Relaxed surfaces of RuAs (Pm-3m)

Miller indices refer to the conventional cell with roughly a = 3.1 Å. A slab's termination, or an adsorbate's site, needn't be the most stable one. Unless it was free, the lattice is the bulk crystal's, which may come from another functional.

A (100) slab (10 As and 10 Ru atoms), relaxed in r2SCAN:
20
Lattice="4.3231 0 0 0 4.3231 0 0 0 29.7044" pbc="T T F"
As 2.162 0 7.367
Ru 0 0 8.751
Ru 2.162 2.162 8.751
As 0 2.162 9.912
As 2.162 0 10.341
Ru 0 0 11.928
Ru 2.162 2.162 11.928
As 0 2.162 13.209
As 2.162 0 13.38
Ru 0 0 14.852
Ru 2.162 2.162 14.852
As 0 2.162 16.324
As 2.162 0 16.496
Ru 0 0 17.777
Ru 2.162 2.162 17.777
As 0 2.162 19.363
As 2.162 0 19.793
Ru 0 0 20.953
Ru 2.162 2.162 20.953
As 0 2.162 22.338

A (100) slab (5 As and 5 Ru atoms, net moment 0.7 μB), relaxed in r2SCAN with the first 4 atoms held:
10
Lattice="3.0569 0 0 0 3.0569 0 0 0 28.1759" pbc="T T F"
As 1.528 1.528 11.795
Ru 0 0 13.324
As 1.528 1.528 14.852
Ru 0 0 16.381
Ru 0 0 7.529
As 1.528 1.528 8.595
Ru 0 0 10.425
As 1.528 1.528 17.942
Ru 0 0 19.451
As 1.528 1.528 20.991

A (211) slab (18 As and 18 Ru atoms), relaxed in r2SCAN:
36
Lattice="5.2947 0 0 0 8.6461 0 0 0 25.6517" pbc="T T F"
As 0.908 8.578 7.454
As 1.446 4.338 7.677
Ru 3.53 8.444 7.806
As 4.125 2.14 8.45
As 3.947 6.107 8.508
Ru 1.692 2.13 8.554
Ru 1.62 6.526 8.714
Ru 0.008 4.393 9.722
Ru 0.085 0.086 9.908
As 2.618 8.577 9.954
As 0.945 2.359 10.803
Ru 3.469 2.11 10.978
As 0.883 6.333 10.995
Ru 3.561 6.488 11.06
As 4.175 4.243 12.012
As 4.516 0.065 12.226
Ru 1.727 4.3 12.219
Ru 1.804 8.604 12.328
Ru 5.256 2.204 13.324
As 2.543 2.097 13.426
Ru 0.038 6.508 13.432
As 2.885 6.564 13.64
Ru 3.499 4.319 14.591
Ru 3.591 0.052 14.674
As 0.882 4.474 14.657
As 0.82 8.449 14.848
Ru 1.68 2.075 15.743
As 4.442 2.231 15.698
Ru 1.757 6.415 15.93
Ru 0.145 4.281 16.938
Ru 0.073 0.031 17.098
As 3.112 4.701 17.144
As 2.934 0.022 17.202
Ru 3.53 2.364 17.846
As 0.319 6.469 17.975
As 0.856 2.23 18.197
